Relaxed surfaces of KRb2Au6Ag9 (P6/mmm)

Miller indices refer to the conventional cell with roughly a = 5.9 Å, c = 13.4 Å. A slab's termination, or an adsorbate's site, needn't be the most stable one. Unless it was free, the lattice is the bulk crystal's, which may come from another functional.

A (11-21) slab (36 Ag, 24 Au, 4 K and 8 Rb atoms), relaxed in r2SCAN with the first 30 atoms held:
72
Lattice="10.1379 0 0 5.069 13.7676 0 0 0 27.8131" pbc="T T F"
Ag 10.138 0.314 11.758
Au 1.69 2.511 12.236
Rb 5.069 2.503 12.234
Au 8.448 2.511 12.236
Ag 7.603 9.41 12.24
Ag 12.672 9.41 12.24
Ag 10.138 4.706 12.714
Ag 2.534 0.003 13.188
Ag 7.603 0.003 13.188
Rb 5.069 6.91 13.193
Au 8.448 6.902 13.192
Au 11.828 6.902 13.192
Ag 10.138 9.098 13.669
Ag 2.534 4.395 14.144
Ag 7.603 4.395 14.144
K 5.069 11.279 14.144
Au 8.448 11.279 14.144
Au 11.828 11.279 14.144
Ag 10.138 13.46 14.618
Au 3.379 1.889 15.096
Au 6.759 1.889 15.096
Rb 10.138 1.88 15.094
Ag 7.603 8.787 15.099
Ag 12.672 8.787 15.099
Ag 5.069 4.084 15.574
Ag 7.603 13.149 16.048
Ag 12.672 13.149 16.048
Au 3.379 6.28 16.051
Au 6.759 6.28 16.051
Rb 10.138 6.288 16.053
Ag 10.141 10.284 8.248
K 5.069 12.206 8.27
Ag 7.404 5.576 8.546
Au 8.535 12.439 8.735
Au 11.745 12.432 8.749
Ag 5.058 0.894 8.972
Rb 10.157 3.048 9.063
Au 6.639 3.077 9.4
Ag 7.662 9.944 9.45
Au 3.472 3.071 9.538
Ag 12.634 9.94 9.466
Ag 4.983 5.326 9.849
Rb 10.188 7.346 10.04
Ag 2.484 0.632 10.338
Ag 7.615 0.664 10.343
Au 6.677 7.529 10.322
Au 3.459 7.502 10.389
Ag 5.069 9.734 10.76
Ag 2.544 5.02 11.293
Ag 7.641 5.018 11.273
Au 6.711 11.905 11.263
Au 13.555 11.915 11.262
K 10.133 11.852 11.403
Ag 5.058 8.452 16.508
Ag 2.558 3.791 17.002
Ag 7.598 3.798 17.017
Au 6.695 10.63 16.998
Au 13.579 10.626 17.003
K 10.14 10.599 17.174
Ag 5.08 12.856 17.402
Au 8.516 1.331 17.893
Ag 7.542 8.185 17.909
Ag 12.67 8.159 17.903
Au 1.605 1.3 18.003
Rb 5.092 1.303 18.289
Ag 10.037 3.518 18.429
Au 8.582 5.831 18.738
Ag 7.504 12.554 18.771
Ag 12.815 12.586 18.764
Au 11.608 5.851 18.862
Rb 5.06 5.931 19.297
Ag 2.326 3.34 19.703
